Relaxed surfaces of CuAsTe (Pnma)

Miller indices refer to the conventional cell with roughly a = 12.3 Å, b = 4.2 Å, c = 5.7 Å. A slab's termination, or an adsorbate's site, needn't be the most stable one. Unless it was free, the lattice is the bulk crystal's, which may come from another functional.

A (011) slab (12 As, 12 Cu and 12 Te atoms), relaxed in r2SCAN with the first 12 atoms held:
36
Lattice="7.0897 0 0 0 12.3451 0 0 0 21.9663" pbc="T T F"
Cu 4.481 2.018 10.518
Cu 0.936 4.154 10.518
As 4.534 6.386 10.557
Te 1.044 8.206 10.597
Te 4.589 10.311 10.597
As 0.989 12.132 10.557
As 5.689 0.213 11.409
Te 2.09 2.034 11.369
Te 5.634 4.139 11.369
As 2.144 5.959 11.409
Cu 5.742 8.191 11.449
Cu 2.198 10.327 11.449
Te 3.47 8.235 7.088
Te 7.015 10.283 7.088
As 6.85 6.436 7.188
As 3.305 12.082 7.188
Cu 6.922 1.993 7.664
Cu 3.378 4.18 7.664
Te 4.465 1.959 7.949
Te 0.92 4.214 7.949
As 1.068 0.08 8.024
As 4.613 6.093 8.024
Cu 1.09 8.191 8.035
Cu 4.634 10.326 8.035
Cu 2.044 2.019 13.931
Cu 5.589 4.154 13.931
As 2.066 6.252 13.943
As 5.611 12.265 13.943
Te 5.759 8.131 14.017
Te 2.214 10.386 14.017
Cu 3.301 8.165 14.302
Cu 6.846 10.352 14.302
As 3.374 0.263 14.779
As 6.918 5.91 14.779
Te 6.753 2.062 14.879
Te 3.208 4.111 14.879

A (011) slab with H added as an adsorbate (12 As, 12 Cu, 1 H and 12 Te atoms), relaxed in r2SCAN with the first 18 atoms held:
37
Lattice="7.0897 0 0 0 12.3451 0 0 0 21.9663" pbc="T T F"
Te 3.47 8.235 5.838
Te 7.015 10.283 5.838
As 6.85 6.436 5.938
As 3.305 12.082 5.938
Cu 6.922 1.993 6.414
Cu 3.378 4.18 6.414
Te 4.465 1.959 6.699
Te 0.92 4.214 6.699
As 1.068 0.08 6.774
As 4.613 6.093 6.774
Cu 1.09 8.191 6.785
Cu 4.634 10.326 6.785
Cu 4.481 2.018 9.268
Cu 0.936 4.154 9.268
As 4.534 6.386 9.307
Te 1.044 8.206 9.347
Te 4.589 10.311 9.347
As 0.989 12.132 9.307
As 5.71 0.224 10.064
Te 5.626 4.125 10.138
As 2.167 5.945 10.058
Te 2.097 2.026 10.156
Cu 2.204 10.322 10.233
Cu 5.738 8.193 10.28
As 2.283 6.279 12.544
As 5.685 12.32 12.628
Cu 2.14 2.046 12.715
Cu 5.638 4.088 12.699
Te 2.309 10.461 12.797
Te 5.838 8.275 12.853
Cu 3.381 8.237 12.997
Cu 6.954 10.464 13.073
As 7.007 5.931 13.265
As 3.496 0.312 13.571
Te 6.838 2.066 13.646
Te 3.272 4.154 13.653
H 0.303 6.16 14.717

A (011) slab with H added as an adsorbate (12 As, 12 Cu, 1 H and 12 Te atoms), relaxed in r2SCAN with the first 18 atoms held:
37
Lattice="7.0897 0 0 0 12.3451 0 0 0 21.9663" pbc="T T F"
Te 3.47 8.235 5.838
Te 7.015 10.283 5.838
As 6.85 6.436 5.938
As 3.305 12.082 5.938
Cu 6.922 1.993 6.414
Cu 3.378 4.18 6.414
Te 4.465 1.959 6.699
Te 0.92 4.214 6.699
As 1.068 0.08 6.774
As 4.613 6.093 6.774
Cu 1.09 8.191 6.785
Cu 4.634 10.326 6.785
Cu 4.481 2.018 9.268
Cu 0.936 4.154 9.268
As 4.534 6.386 9.307
Te 1.044 8.206 9.347
Te 4.589 10.311 9.347
As 0.989 12.132 9.307
As 5.711 0.225 10.065
Te 5.618 4.11 10.092
As 2.161 5.953 10.085
Te 2.098 2.027 10.158
Cu 2.205 10.324 10.237
Cu 5.741 8.19 10.264
H 6.619 5.375 12.275
Cu 5.578 4.041 12.639
As 2.279 6.33 12.584
As 5.702 12.343 12.635
Cu 2.148 2.085 12.718
Te 5.865 8.285 12.833
Te 2.315 10.49 12.801
Cu 3.407 8.276 13.023
Cu 6.959 10.479 13.086
As 3.505 0.345 13.559
As 0.025 6.066 13.606
Te 6.848 2.091 13.653
Te 3.278 4.196 13.677

A (011) slab with S added as an adsorbate (12 As, 12 Cu, 1 S and 12 Te atoms), relaxed in r2SCAN with the first 18 atoms held:
37
Lattice="7.0897 0 0 0 12.3451 0 0 0 21.9663" pbc="T T F"
Te 3.47 8.235 5.838
Te 7.015 10.283 5.838
As 6.85 6.436 5.938
As 3.305 12.082 5.938
Cu 6.922 1.993 6.414
Cu 3.378 4.18 6.414
Te 4.465 1.959 6.699
Te 0.92 4.214 6.699
As 1.068 0.08 6.774
As 4.613 6.093 6.774
Cu 1.09 8.191 6.785
Cu 4.634 10.326 6.785
Cu 4.481 2.018 9.268
Cu 0.936 4.154 9.268
As 4.534 6.386 9.307
Te 1.044 8.206 9.347
Te 4.589 10.311 9.347
As 0.989 12.132 9.307
As 2.191 5.942 10.017
As 5.698 0.218 10.069
Te 2.09 2.029 10.14
Te 5.642 4.137 10.147
Cu 2.212 10.323 10.209
Cu 5.745 8.186 10.326
As 2.289 6.379 12.543
Cu 5.31 3.718 12.577
As 5.638 12.281 12.627
Cu 2.044 2.108 12.683
Te 2.263 10.424 12.77
Te 5.656 8.232 12.902
Cu 6.88 10.375 13.019
As 3.385 0.306 13.461
Te 6.773 2.023 13.671
Te 3.149 4.196 13.692
Cu 3.234 8.206 13.762
As 0.266 6.38 14.019
S 1.619 7.6 15.226

A (011) slab with S added as an adsorbate (12 As, 12 Cu, 1 S and 12 Te atoms), relaxed in r2SCAN with the first 18 atoms held:
37
Lattice="7.0897 0 0 0 12.3451 0 0 0 21.9663" pbc="T T F"
Te 3.47 8.235 5.838
Te 7.015 10.283 5.838
As 6.85 6.436 5.938
As 3.305 12.082 5.938
Cu 6.922 1.993 6.414
Cu 3.378 4.18 6.414
Te 4.465 1.959 6.699
Te 0.92 4.214 6.699
As 1.068 0.08 6.774
As 4.613 6.093 6.774
Cu 1.09 8.191 6.785
Cu 4.634 10.326 6.785
Cu 4.481 2.018 9.268
Cu 0.936 4.154 9.268
As 4.534 6.386 9.307
Te 1.044 8.206 9.347
Te 4.589 10.311 9.347
As 0.989 12.132 9.307
As 5.704 0.218 10.064
Te 5.631 4.136 10.137
As 2.165 5.949 10.096
Te 2.092 2.031 10.156
Cu 2.206 10.326 10.226
Cu 5.746 8.183 10.279
As 2.117 6.263 12.573
As 5.625 12.316 12.627
Cu 2.054 2.078 12.71
Cu 5.557 4.056 12.676
Te 5.743 8.236 12.818
Te 2.209 10.443 12.78
Cu 3.288 8.198 13.009
Cu 6.847 10.425 13.097
As 3.407 0.302 13.511
Te 3.22 4.167 13.625
As 6.843 5.829 13.583
Te 6.767 2.064 13.667
S 0.278 5.945 15.573

A (011) slab (12 As, 12 Cu and 12 Te atoms), relaxed in r2SCAN with the first 18 atoms held:
36
Lattice="7.0897 0 0 0 12.3451 0 0 0 21.9663" pbc="T T F"
Te 3.47 8.235 5.838
Te 7.015 10.283 5.838
As 6.85 6.436 5.938
As 3.305 12.082 5.938
Cu 6.922 1.993 6.414
Cu 3.378 4.18 6.414
Te 4.465 1.959 6.699
Te 0.92 4.214 6.699
As 1.068 0.08 6.774
As 4.613 6.093 6.774
Cu 1.09 8.191 6.785
Cu 4.634 10.326 6.785
Cu 4.481 2.018 9.268
Cu 0.936 4.154 9.268
As 4.534 6.386 9.307
Te 1.044 8.206 9.347
Te 4.589 10.311 9.347
As 0.989 12.132 9.307
As 5.709 0.221 10.063
As 2.163 5.951 10.072
Te 2.097 2.024 10.161
Te 5.636 4.149 10.162
Cu 5.75 8.191 10.229
Cu 2.206 10.326 10.239
As 2.098 6.238 12.624
As 5.642 12.284 12.621
Cu 2.081 2.001 12.721
Cu 5.621 4.157 12.719
Te 5.789 8.135 12.786
Te 2.242 10.384 12.803
Cu 3.324 8.154 13.015
Cu 6.864 10.37 13.018
As 3.434 0.253 13.548
As 6.972 5.913 13.53
Te 6.775 2.051 13.633
Te 3.223 4.117 13.625
